Relaxed structures from a DFT study of a free-standing (001) film of 6 cation layers cut from monoclinic (P21/c) ZrO2; bare

They can include metastable forms, forms that only their symmetry keeps from distorting, and reference structures, such as a clean host or a free molecule. Many lattices were held, and may come from another functional. Learned potentials proposed many of the starting structures, and made any amorphous part.

A film (24 O and 12 Zr atoms), relaxed in r2SCAN+rVV10:
36
Lattice="5.1297 0 0 0 5.2336 0 0 0 29.3" pbc="T T F"
O 4.133 1.51 7
O 1.343 4.185 7.309
Zr 2.9 0.235 7.907
Zr 0.164 2.794 8.129
O 1.645 1.534 8.672
O 3.72 3.916 9.043
O 4.042 1.23 9.591
O 0.936 3.586 10.054
Zr 2.572 2.39 10.503
Zr 4.855 4.999 10.849
O 1.339 0.982 11.288
O 3.282 3.91 11.804
O 3.702 1.35 12.184
O 0.51 4.264 12.733
Zr 2.164 0.229 13.135
Zr 4.416 2.841 13.519
O 0.936 1.651 13.916
O 2.859 3.952 14.48
O 3.296 1.28 14.819
O 0.089 3.581 15.384
Zr 1.74 2.391 15.781
Zr 3.991 5.002 16.165
O 0.515 0.968 16.567
O 2.452 3.883 17.116
O 2.873 1.323 17.496
O 4.815 4.25 18.012
Zr 1.299 0.234 18.45
Zr 3.581 2.843 18.797
O 0.088 1.647 19.246
O 2.112 4.003 19.709
O 2.435 1.317 20.257
O 4.508 3.699 20.628
Zr 0.861 2.44 21.171
Zr 3.254 4.998 21.393
O 4.811 1.048 21.991
O 2.021 3.724 22.3
